Relaxed structures from a DFT study of MoO2Cl2 adsorbed on fluorinated anatase TiO2(101), with 5.2 terminal F and 5.2 bridging F per nm²

They can include metastable forms and reference structures, such as a clean host or a free molecule. Learned potentials proposed many of the starting structures, and made any amorphous part.

A slab (Cl2F24MoO86Ti48), relaxed in r2SCAN+rVV10 with the first 42 atoms held:
161
Lattice="11.3252 0 0 0 10.2475 0 0 0 36" pbc="T T F"
F 3.767 3.546 5.002
F 7.538 3.544 5.002
F 11.314 3.545 5
F 1.879 8.669 5.002
F 5.65 8.667 5.001
F 9.429 8.669 5.001
F 3.764 1.224 6.089
F 7.542 1.224 6.09
F 11.317 1.224 6.089
F 1.877 6.347 6.089
F 5.652 6.347 6.089
F 9.429 6.348 6.089
Ti 3.766 3.128 6.697
Ti 7.542 3.128 6.697
Ti 11.317 3.127 6.695
Ti 1.878 8.25 6.697
Ti 5.652 8.25 6.696
Ti 9.428 8.251 6.696
O 1.878 3.411 6.979
O 5.653 3.412 6.982
O 9.428 3.411 6.98
O 3.765 8.535 6.982
O 7.541 8.535 6.98
O 11.316 8.536 6.98
O 3.765 4.921 7.495
O 7.541 4.921 7.494
O 11.316 4.92 7.494
O 1.878 10.044 7.495
O 5.653 10.044 7.493
O 9.428 10.045 7.494
Ti 3.766 0.142 7.724
Ti 7.541 0.141 7.724
Ti 11.317 0.142 7.724
Ti 1.879 5.265 7.725
Ti 5.654 5.265 7.725
Ti 9.43 5.266 7.725
O 3.767 1.957 8.402
O 7.542 1.957 8.403
O 11.316 1.958 8.403
O 1.879 7.081 8.402
O 5.655 7.081 8.403
O 9.43 7.081 8.403
O 1.878 4.925 9.568
O 5.654 4.924 9.568
O 9.429 4.925 9.568
O 3.767 10.049 9.567
O 7.54 10.049 9.568
O 11.316 10.049 9.567
Ti 3.767 1.677 10.265
Ti 7.542 1.675 10.264
Ti 11.316 1.677 10.264
Ti 1.879 6.8 10.265
Ti 5.655 6.799 10.265
Ti 9.429 6.8 10.265
O 1.879 2.02 10.468
O 5.654 2.019 10.468
O 9.429 2.019 10.469
O 3.767 7.143 10.468
O 7.542 7.143 10.469
O 11.316 7.143 10.468
O 3.766 3.509 11.025
O 7.541 3.509 11.026
O 11.316 3.509 11.026
O 1.879 8.633 11.023
O 5.654 8.632 11.026
O 9.429 8.633 11.024
Ti 1.878 3.855 11.222
Ti 5.654 3.854 11.223
Ti 9.428 3.855 11.223
Ti 3.767 8.979 11.219
Ti 7.541 8.979 11.223
Ti 11.316 8.979 11.22
O 3.768 0.589 11.906
O 7.541 0.589 11.908
O 11.316 0.589 11.906
O 1.879 5.713 11.907
O 5.655 5.711 11.907
O 9.429 5.713 11.907
O 1.88 3.555 13.095
O 5.654 3.553 13.096
O 9.428 3.556 13.096
O 3.765 8.68 13.093
O 7.544 8.681 13.096
O 11.317 8.678 13.093
Ti 3.768 0.288 13.774
Ti 7.543 0.285 13.775
Ti 11.317 0.288 13.773
Ti 1.88 5.411 13.775
Ti 5.657 5.407 13.775
Ti 9.43 5.41 13.775
O 1.88 0.635 13.976
O 5.654 0.636 13.977
O 9.428 0.635 13.977
O 3.767 5.756 13.976
O 7.542 5.756 13.979
O 11.317 5.76 13.976
O 3.767 2.121 14.542
O 7.542 2.122 14.541
O 11.316 2.121 14.538
O 1.881 7.245 14.541
O 5.655 7.246 14.525
O 9.428 7.245 14.541
Ti 1.878 2.459 14.748
Ti 3.769 7.582 14.74
Ti 11.315 7.585 14.746
Ti 5.654 2.459 14.754
Ti 9.427 2.459 14.751
Ti 7.539 7.582 14.753
O 1.877 4.347 15.429
O 5.656 4.347 15.434
O 9.433 4.347 15.431
O 3.773 9.468 15.427
O 7.538 9.47 15.434
O 11.316 9.472 15.424
O 1.878 2.192 16.609
O 5.66 2.191 16.616
O 9.429 2.192 16.611
O 3.791 7.309 16.603
O 7.526 7.311 16.609
O 11.317 7.32 16.609
Ti 1.88 4.036 17.26
Ti 5.665 4.03 17.265
Ti 9.432 4.037 17.263
Ti 3.772 9.166 17.26
Ti 7.548 9.151 17.265
Ti 11.321 9.163 17.257
O 3.771 4.374 17.506
O 7.544 4.369 17.513
O 11.319 4.364 17.518
O 1.877 9.506 17.489
O 5.658 9.471 17.543
O 9.433 9.504 17.496
O 3.773 0.754 18.022
O 7.54 0.751 18.043
O 11.319 0.761 18.04
O 1.88 5.882 18.014
O 9.434 5.879 18.029
O 5.66 5.879 18.053
Ti 1.876 1.037 18.323
Ti 5.656 1.029 18.343
Ti 9.427 1.037 18.329
Ti 3.765 6.167 18.295
Ti 11.314 6.165 18.324
Ti 7.539 6.159 18.352
F 1.894 2.941 18.907
F 5.655 2.939 18.913
F 9.429 2.941 18.91
F 3.677 8.067 18.884
F 7.641 8.051 18.903
F 11.323 8.071 18.904
F 1.897 0.605 20.015
F 5.634 0.626 20.039
F 9.433 0.609 20.021
F 0.008 5.75 20.02
F 3.744 5.748 20.012
F 7.574 5.688 20.031
O 5.633 7.769 20.824
Cl 2.603 7.922 22.003
Mo 4.777 7.365 22.216
Cl 5.157 5.223 22.782
O 5.408 8.319 23.436

A slab (Cl2F24MoO86Ti48), relaxed in r2SCAN+rVV10 with the first 42 atoms held:
161
Lattice="11.3252 0 0 0 10.2475 0 0 0 36" pbc="T T F"
F 3.767 3.546 5.002
F 7.538 3.544 5.002
F 11.314 3.545 5
F 1.879 8.669 5.002
F 5.65 8.667 5.001
F 9.429 8.669 5.001
F 3.764 1.224 6.089
F 7.542 1.224 6.09
F 11.317 1.224 6.089
F 1.877 6.347 6.089
F 5.652 6.347 6.089
F 9.429 6.348 6.089
Ti 3.766 3.128 6.697
Ti 7.542 3.128 6.697
Ti 11.317 3.127 6.695
Ti 1.878 8.25 6.697
Ti 5.652 8.25 6.696
Ti 9.428 8.251 6.696
O 1.878 3.411 6.979
O 5.653 3.412 6.982
O 9.428 3.411 6.98
O 3.765 8.535 6.982
O 7.541 8.535 6.98
O 11.316 8.536 6.98
O 3.765 4.921 7.495
O 7.541 4.921 7.494
O 11.316 4.92 7.494
O 1.878 10.044 7.495
O 5.653 10.044 7.493
O 9.428 10.045 7.494
Ti 3.766 0.142 7.724
Ti 7.541 0.141 7.724
Ti 11.317 0.142 7.724
Ti 1.879 5.265 7.725
Ti 5.654 5.265 7.725
Ti 9.43 5.266 7.725
O 3.767 1.957 8.402
O 7.542 1.957 8.403
O 11.316 1.958 8.403
O 1.879 7.081 8.402
O 5.655 7.081 8.403
O 9.43 7.081 8.403
O 1.878 4.925 9.566
O 5.654 4.925 9.568
O 9.428 4.925 9.568
O 3.767 10.049 9.567
O 7.54 10.048 9.568
O 11.316 10.049 9.567
Ti 3.767 1.676 10.264
Ti 7.541 1.675 10.265
Ti 11.316 1.676 10.264
Ti 1.879 6.801 10.265
Ti 5.654 6.8 10.265
Ti 9.429 6.8 10.265
O 1.879 2.018 10.467
O 5.654 2.019 10.469
O 9.428 2.019 10.469
O 3.767 7.144 10.467
O 7.541 7.143 10.467
O 11.316 7.144 10.468
O 3.767 3.509 11.022
O 7.541 3.508 11.026
O 11.316 3.509 11.023
O 1.879 8.633 11.025
O 5.654 8.632 11.027
O 9.428 8.633 11.026
Ti 1.879 3.854 11.219
Ti 5.654 3.854 11.223
Ti 9.428 3.854 11.223
Ti 3.767 8.979 11.221
Ti 7.541 8.979 11.223
Ti 11.316 8.979 11.221
O 3.768 0.59 11.907
O 7.541 0.586 11.908
O 11.315 0.589 11.907
O 1.879 5.713 11.904
O 5.656 5.713 11.907
O 9.427 5.713 11.907
O 1.879 3.554 13.09
O 5.652 3.557 13.095
O 9.43 3.557 13.095
O 3.766 8.68 13.094
O 7.541 8.676 13.099
O 11.316 8.68 13.094
Ti 3.767 0.288 13.775
Ti 7.541 0.283 13.776
Ti 11.315 0.288 13.775
Ti 1.879 5.414 13.772
Ti 5.654 5.41 13.774
Ti 9.429 5.41 13.774
O 1.879 0.637 13.974
O 5.654 0.631 13.98
O 9.428 0.631 13.98
O 3.768 5.76 13.974
O 7.541 5.76 13.979
O 11.315 5.76 13.974
O 3.769 2.121 14.542
O 7.541 2.123 14.521
O 11.313 2.121 14.542
O 1.879 7.245 14.539
O 5.655 7.246 14.541
O 9.428 7.246 14.541
Ti 1.879 2.462 14.741
Ti 3.768 7.585 14.748
Ti 11.315 7.585 14.747
Ti 5.658 2.457 14.752
Ti 9.425 2.457 14.752
Ti 7.541 7.583 14.753
O 1.879 4.348 15.417
O 5.659 4.346 15.432
O 9.423 4.346 15.432
O 3.766 9.472 15.428
O 7.541 9.469 15.439
O 11.317 9.472 15.428
O 1.879 2.199 16.604
O 5.686 2.187 16.609
O 9.396 2.187 16.609
O 3.771 7.318 16.608
O 7.541 7.31 16.62
O 11.311 7.318 16.608
Ti 1.878 4.043 17.251
Ti 5.649 4.027 17.261
Ti 9.433 4.027 17.261
Ti 3.768 9.167 17.261
Ti 7.541 9.155 17.271
Ti 11.314 9.167 17.261
O 3.761 4.389 17.478
O 11.321 4.389 17.478
O 1.878 9.49 17.513
O 5.657 9.496 17.518
O 9.425 9.496 17.518
O 7.541 4.338 17.552
O 3.764 0.759 18.012
O 11.318 0.759 18.012
O 1.879 5.89 18.026
O 5.66 5.873 18.036
O 9.423 5.873 18.036
O 7.541 0.751 18.075
Ti 1.878 1.043 18.313
Ti 7.541 6.15 18.328
Ti 3.765 6.166 18.314
Ti 11.318 6.166 18.314
Ti 5.654 1.036 18.35
Ti 9.428 1.035 18.35
F 5.5 2.934 18.896
F 9.582 2.934 18.896
F 1.878 2.953 18.896
F 3.771 8.068 18.905
F 7.541 8.051 18.917
F 11.311 8.068 18.905
F 1.879 0.633 20.011
F 5.59 0.58 20.033
F 9.493 0.581 20.033
F 0.001 5.738 20.009
F 3.756 5.738 20.009
F 7.541 5.725 20.038
O 7.54 2.689 20.586
Mo 7.542 3.379 22.122
Cl 5.658 4.562 22.426
Cl 9.429 4.556 22.422
O 7.54 2.108 23.209

A slab (Cl2F24MoO86Ti48), relaxed in r2SCAN+rVV10 with the first 42 atoms held:
161
Lattice="11.3252 0 0 0 10.2475 0 0 0 36" pbc="T T F"
F 3.767 3.546 5.002
F 7.538 3.544 5.002
F 11.314 3.545 5
F 1.879 8.669 5.002
F 5.65 8.667 5.001
F 9.429 8.669 5.001
F 3.764 1.224 6.089
F 7.542 1.224 6.09
F 11.317 1.224 6.089
F 1.877 6.347 6.089
F 5.652 6.347 6.089
F 9.429 6.348 6.089
Ti 3.766 3.128 6.697
Ti 7.542 3.128 6.697
Ti 11.317 3.127 6.695
Ti 1.878 8.25 6.697
Ti 5.652 8.25 6.696
Ti 9.428 8.251 6.696
O 1.878 3.411 6.979
O 5.653 3.412 6.982
O 9.428 3.411 6.98
O 3.765 8.535 6.982
O 7.541 8.535 6.98
O 11.316 8.536 6.98
O 3.765 4.921 7.495
O 7.541 4.921 7.494
O 11.316 4.92 7.494
O 1.878 10.044 7.495
O 5.653 10.044 7.493
O 9.428 10.045 7.494
Ti 3.766 0.142 7.724
Ti 7.541 0.141 7.724
Ti 11.317 0.142 7.724
Ti 1.879 5.265 7.725
Ti 5.654 5.265 7.725
Ti 9.43 5.266 7.725
O 3.767 1.957 8.402
O 7.542 1.957 8.403
O 11.316 1.958 8.403
O 1.879 7.081 8.402
O 5.655 7.081 8.403
O 9.43 7.081 8.403
O 1.878 4.925 9.567
O 5.653 4.925 9.568
O 9.429 4.925 9.567
O 3.767 10.049 9.568
O 7.54 10.048 9.567
O 11.316 10.049 9.567
Ti 3.767 1.676 10.265
Ti 7.541 1.675 10.264
Ti 11.316 1.676 10.264
Ti 1.879 6.8 10.265
Ti 5.654 6.799 10.265
Ti 9.429 6.801 10.265
O 1.879 2.019 10.468
O 5.654 2.019 10.469
O 9.428 2.019 10.469
O 3.766 7.143 10.468
O 7.541 7.143 10.468
O 11.317 7.143 10.468
O 3.766 3.509 11.024
O 7.541 3.508 11.025
O 11.316 3.509 11.023
O 1.879 8.633 11.025
O 5.654 8.632 11.026
O 9.429 8.633 11.025
Ti 1.879 3.854 11.221
Ti 5.654 3.855 11.224
Ti 9.428 3.855 11.219
Ti 3.767 8.979 11.222
Ti 7.541 8.978 11.222
Ti 11.317 8.979 11.221
O 3.767 0.589 11.907
O 7.541 0.587 11.907
O 11.317 0.589 11.907
O 1.88 5.712 11.906
O 5.655 5.713 11.908
O 9.428 5.713 11.907
O 1.878 3.554 13.093
O 5.652 3.557 13.096
O 9.431 3.555 13.093
O 3.767 8.679 13.095
O 7.542 8.677 13.096
O 11.316 8.679 13.094
Ti 3.767 0.286 13.775
Ti 7.54 0.284 13.774
Ti 11.317 0.287 13.774
Ti 1.88 5.412 13.774
Ti 5.654 5.409 13.775
Ti 9.428 5.412 13.774
O 1.879 0.636 13.976
O 5.654 0.632 13.979
O 9.429 0.632 13.976
O 3.767 5.759 13.977
O 7.541 5.759 13.977
O 11.316 5.759 13.976
O 3.768 2.122 14.541
O 7.541 2.122 14.526
O 11.315 2.121 14.541
O 1.879 7.245 14.538
O 5.654 7.246 14.54
O 9.429 7.245 14.541
Ti 1.88 2.461 14.746
Ti 9.426 2.459 14.74
Ti 11.317 7.583 14.747
Ti 5.656 2.458 14.753
Ti 3.767 7.583 14.751
Ti 7.54 7.583 14.753
O 1.881 4.348 15.424
O 5.658 4.346 15.434
O 9.424 4.344 15.427
O 3.764 9.471 15.431
O 7.54 9.47 15.433
O 11.32 9.47 15.428
O 1.881 2.196 16.608
O 5.671 2.187 16.609
O 9.408 2.185 16.603
O 3.769 7.315 16.611
O 7.538 7.314 16.615
O 11.318 7.316 16.608
Ti 1.88 4.039 17.257
Ti 5.653 4.027 17.265
Ti 9.429 4.042 17.26
Ti 3.768 9.16 17.263
Ti 7.535 9.153 17.265
Ti 11.32 9.159 17.26
O 7.54 4.347 17.542
O 3.765 4.38 17.497
O 11.321 4.381 17.49
O 1.88 9.488 17.517
O 5.654 9.493 17.513
O 9.427 9.497 17.505
O 3.765 0.756 18.029
O 11.319 0.758 18.013
O 1.879 5.884 18.039
O 5.659 5.875 18.042
O 9.425 5.877 18.022
O 7.539 0.754 18.052
Ti 1.881 1.04 18.323
Ti 9.431 1.042 18.294
Ti 3.768 6.161 18.329
Ti 7.539 6.153 18.342
Ti 11.319 6.16 18.323
Ti 5.656 1.035 18.352
F 1.876 2.947 18.904
F 5.563 2.927 18.904
F 9.52 2.942 18.884
F 3.772 8.064 18.909
F 7.545 8.062 18.912
F 11.307 8.064 18.907
F 1.865 0.625 20.019
F 5.624 0.562 20.031
F 9.457 0.622 20.011
F 3.765 5.732 20.021
F 7.563 5.749 20.038
F 11.302 5.729 20.015
O 7.569 2.629 20.836
Cl 10.604 2.786 22.002
Mo 8.434 2.219 22.221
Cl 8.06 0.074 22.781
O 7.806 3.164 23.45

A slab (Cl2F24MoO86Ti48), relaxed in r2SCAN+rVV10 with the first 42 atoms held:
161
Lattice="11.3252 0 0 0 10.2475 0 0 0 36" pbc="T T F"
F 3.767 3.546 5.002
F 7.538 3.544 5.002
F 11.314 3.545 5
F 1.879 8.669 5.002
F 5.65 8.667 5.001
F 9.429 8.669 5.001
F 3.764 1.224 6.089
F 7.542 1.224 6.09
F 11.317 1.224 6.089
F 1.877 6.347 6.089
F 5.652 6.347 6.089
F 9.429 6.348 6.089
Ti 3.766 3.128 6.697
Ti 7.542 3.128 6.697
Ti 11.317 3.127 6.695
Ti 1.878 8.25 6.697
Ti 5.652 8.25 6.696
Ti 9.428 8.251 6.696
O 1.878 3.411 6.979
O 5.653 3.412 6.982
O 9.428 3.411 6.98
O 3.765 8.535 6.982
O 7.541 8.535 6.98
O 11.316 8.536 6.98
O 3.765 4.921 7.495
O 7.541 4.921 7.494
O 11.316 4.92 7.494
O 1.878 10.044 7.495
O 5.653 10.044 7.493
O 9.428 10.045 7.494
Ti 3.766 0.142 7.724
Ti 7.541 0.141 7.724
Ti 11.317 0.142 7.724
Ti 1.879 5.265 7.725
Ti 5.654 5.265 7.725
Ti 9.43 5.266 7.725
O 3.767 1.957 8.402
O 7.542 1.957 8.403
O 11.316 1.958 8.403
O 1.879 7.081 8.402
O 5.655 7.081 8.403
O 9.43 7.081 8.403
O 1.878 4.925 9.566
O 5.654 4.925 9.568
O 9.428 4.925 9.568
O 3.767 10.049 9.567
O 7.541 10.048 9.568
O 11.316 10.049 9.567
Ti 3.767 1.676 10.264
Ti 7.542 1.675 10.265
Ti 11.316 1.676 10.264
Ti 1.879 6.801 10.265
Ti 5.654 6.8 10.265
Ti 9.429 6.8 10.265
O 1.879 2.018 10.467
O 5.655 2.019 10.469
O 9.428 2.019 10.469
O 3.767 7.144 10.467
O 7.542 7.143 10.467
O 11.316 7.144 10.468
O 3.767 3.509 11.023
O 7.542 3.508 11.026
O 11.316 3.509 11.023
O 1.879 8.633 11.025
O 5.654 8.632 11.027
O 9.429 8.633 11.026
Ti 1.879 3.854 11.219
Ti 5.654 3.854 11.223
Ti 9.429 3.854 11.223
Ti 3.767 8.979 11.221
Ti 7.542 8.979 11.223
Ti 11.316 8.979 11.221
O 3.768 0.59 11.907
O 7.542 0.586 11.908
O 11.316 0.589 11.907
O 1.879 5.713 11.904
O 5.656 5.713 11.907
O 9.428 5.713 11.907
O 1.879 3.554 13.09
O 5.652 3.557 13.095
O 9.431 3.557 13.095
O 3.767 8.68 13.095
O 7.542 8.676 13.099
O 11.317 8.68 13.095
Ti 3.768 0.288 13.775
Ti 7.542 0.283 13.776
Ti 11.316 0.288 13.775
Ti 1.879 5.414 13.772
Ti 5.654 5.41 13.774
Ti 9.429 5.41 13.774
O 1.879 0.637 13.974
O 5.655 0.631 13.979
O 9.429 0.631 13.98
O 3.768 5.76 13.975
O 7.542 5.76 13.979
O 11.316 5.76 13.974
O 3.77 2.121 14.542
O 7.542 2.123 14.521
O 11.314 2.122 14.543
O 1.879 7.245 14.539
O 5.656 7.246 14.541
O 9.428 7.246 14.541
Ti 1.879 2.462 14.742
Ti 3.768 7.585 14.748
Ti 11.316 7.585 14.748
Ti 5.658 2.457 14.752
Ti 9.425 2.457 14.752
Ti 7.542 7.583 14.753
O 1.879 4.348 15.418
O 5.66 4.346 15.432
O 9.425 4.346 15.432
O 3.767 9.472 15.428
O 7.542 9.469 15.439
O 11.318 9.472 15.428
O 1.88 2.199 16.604
O 5.686 2.187 16.609
O 9.398 2.187 16.609
O 3.772 7.318 16.608
O 7.542 7.31 16.62
O 11.312 7.318 16.608
Ti 1.88 4.043 17.251
Ti 5.651 4.028 17.261
Ti 9.434 4.028 17.261
Ti 3.769 9.167 17.261
Ti 7.542 9.155 17.271
Ti 11.315 9.167 17.261
O 3.763 4.389 17.479
O 11.322 4.389 17.479
O 1.88 9.49 17.513
O 5.658 9.496 17.518
O 9.426 9.496 17.518
O 7.542 4.338 17.552
O 3.765 0.759 18.013
O 11.319 0.759 18.012
O 1.88 5.89 18.027
O 5.661 5.873 18.036
O 9.424 5.873 18.036
O 7.542 0.751 18.074
Ti 1.879 1.043 18.313
Ti 3.766 6.166 18.314
Ti 7.542 6.15 18.328
Ti 11.319 6.166 18.314
Ti 5.655 1.036 18.351
Ti 9.428 1.036 18.351
F 5.504 2.934 18.896
F 9.582 2.934 18.896
F 1.879 2.953 18.896
F 3.773 8.068 18.905
F 7.542 8.052 18.917
F 11.312 8.069 18.905
F 1.879 0.633 20.011
F 5.592 0.581 20.033
F 9.493 0.58 20.033
F 0.001 5.739 20.009
F 3.759 5.737 20.009
F 7.542 5.726 20.038
O 7.545 2.69 20.596
Mo 7.551 3.376 22.133
Cl 5.665 4.553 22.446
Cl 9.436 4.559 22.429
O 7.558 2.102 23.217

A slab (Cl2F24MoO86Ti48), relaxed in r2SCAN+rVV10 with the first 42 atoms held:
161
Lattice="11.3252 0 0 0 10.2475 0 0 0 36" pbc="T T F"
F 3.767 3.546 5.002
F 7.538 3.544 5.002
F 11.314 3.545 5
F 1.879 8.669 5.002
F 5.65 8.667 5.001
F 9.429 8.669 5.001
F 3.764 1.224 6.089
F 7.542 1.224 6.09
F 11.317 1.224 6.089
F 1.877 6.347 6.089
F 5.652 6.347 6.089
F 9.429 6.348 6.089
Ti 3.766 3.128 6.697
Ti 7.542 3.128 6.697
Ti 11.317 3.127 6.695
Ti 1.878 8.25 6.697
Ti 5.652 8.25 6.696
Ti 9.428 8.251 6.696
O 1.878 3.411 6.979
O 5.653 3.412 6.982
O 9.428 3.411 6.98
O 3.765 8.535 6.982
O 7.541 8.535 6.98
O 11.316 8.536 6.98
O 3.765 4.921 7.495
O 7.541 4.921 7.494
O 11.316 4.92 7.494
O 1.878 10.044 7.495
O 5.653 10.044 7.493
O 9.428 10.045 7.494
Ti 3.766 0.142 7.724
Ti 7.541 0.141 7.724
Ti 11.317 0.142 7.724
Ti 1.879 5.265 7.725
Ti 5.654 5.265 7.725
Ti 9.43 5.266 7.725
O 3.767 1.957 8.402
O 7.542 1.957 8.403
O 11.316 1.958 8.403
O 1.879 7.081 8.402
O 5.655 7.081 8.403
O 9.43 7.081 8.403
O 1.879 4.924 9.567
O 5.653 4.925 9.569
O 9.429 4.925 9.566
O 3.768 10.048 9.568
O 7.539 10.048 9.568
O 11.316 10.05 9.565
Ti 3.767 1.675 10.265
Ti 7.541 1.675 10.265
Ti 11.316 1.677 10.264
Ti 1.88 6.801 10.265
Ti 5.654 6.798 10.265
Ti 9.427 6.8 10.264
O 1.88 2.02 10.467
O 5.654 2.019 10.469
O 9.428 2.019 10.468
O 3.768 7.143 10.468
O 7.54 7.144 10.468
O 11.317 7.142 10.468
O 3.767 3.508 11.025
O 7.54 3.508 11.024
O 11.317 3.509 11.025
O 1.881 8.633 11.022
O 5.654 8.632 11.029
O 9.427 8.633 11.024
Ti 1.88 3.855 11.217
Ti 5.654 3.854 11.226
Ti 9.428 3.853 11.222
Ti 3.768 8.98 11.223
Ti 7.54 8.98 11.225
Ti 11.316 8.976 11.218
O 3.768 0.588 11.909
O 7.541 0.588 11.909
O 11.318 0.59 11.903
O 1.886 5.711 11.906
O 5.653 5.712 11.911
O 9.422 5.714 11.903
O 1.882 3.553 13.094
O 5.654 3.553 13.099
O 9.427 3.557 13.091
O 3.767 8.679 13.1
O 7.538 8.681 13.101
O 11.318 8.678 13.083
Ti 3.769 0.285 13.778
Ti 7.542 0.286 13.778
Ti 11.315 0.287 13.768
Ti 1.881 5.413 13.775
Ti 5.655 5.407 13.777
Ti 9.425 5.413 13.769
O 1.879 0.636 13.975
O 5.654 0.631 13.982
O 9.43 0.637 13.973
O 3.769 5.758 13.985
O 7.538 5.759 13.985
O 11.316 5.757 13.962
O 3.769 2.121 14.537
O 7.539 2.123 14.537
O 11.319 2.12 14.543
O 1.882 7.244 14.536
O 5.654 7.246 14.546
O 9.424 7.246 14.53
Ti 1.879 2.462 14.735
Ti 11.314 7.576 14.739
Ti 5.655 2.455 14.758
Ti 9.429 2.459 14.753
Ti 3.768 7.586 14.753
Ti 7.54 7.588 14.757
O 1.871 4.345 15.429
O 5.652 4.338 15.435
O 9.435 4.355 15.423
O 3.768 9.476 15.439
O 7.549 9.479 15.442
O 11.312 9.458 15.409
O 1.904 2.189 16.607
O 5.654 2.179 16.625
O 9.411 2.203 16.601
O 3.769 7.321 16.618
O 7.541 7.322 16.619
O 11.311 7.302 16.589
Ti 9.424 4.033 17.249
Ti 11.304 9.164 17.24
Ti 1.88 4.044 17.263
Ti 5.654 4.029 17.266
Ti 3.768 9.16 17.272
Ti 7.555 9.165 17.276
O 3.769 4.37 17.509
O 7.537 4.378 17.499
O 11.314 4.354 17.524
O 1.882 9.492 17.505
O 5.654 9.513 17.516
O 9.43 9.468 17.536
O 11.319 0.782 17.871
O 1.878 5.877 18.018
O 5.652 5.877 18.043
O 9.428 5.885 18.027
O 3.748 0.744 18.108
O 7.555 0.739 18.118
Ti 1.861 1.046 18.268
Ti 3.769 6.159 18.328
Ti 7.542 6.16 18.328
Ti 11.31 6.163 18.314
Ti 5.665 1.032 18.357
Ti 9.459 1.039 18.376
F 1.909 2.939 18.899
F 5.662 2.942 18.921
F 9.373 2.951 18.9
F 0.021 8.064 18.874
F 3.773 8.062 18.917
F 7.52 8.06 18.921
F 1.547 0.643 19.99
F 3.748 5.732 20.022
F 7.554 5.725 20.021
F 11.318 5.761 20.014
F 5.646 0.617 20.055
O 9.764 0.648 20.065
F 11.047 9.115 21.315
Cl 11.078 2.869 21.426
Mo 10.741 0.643 21.748
O 9.498 0.609 22.833
Cl 1.224 0.518 23.114
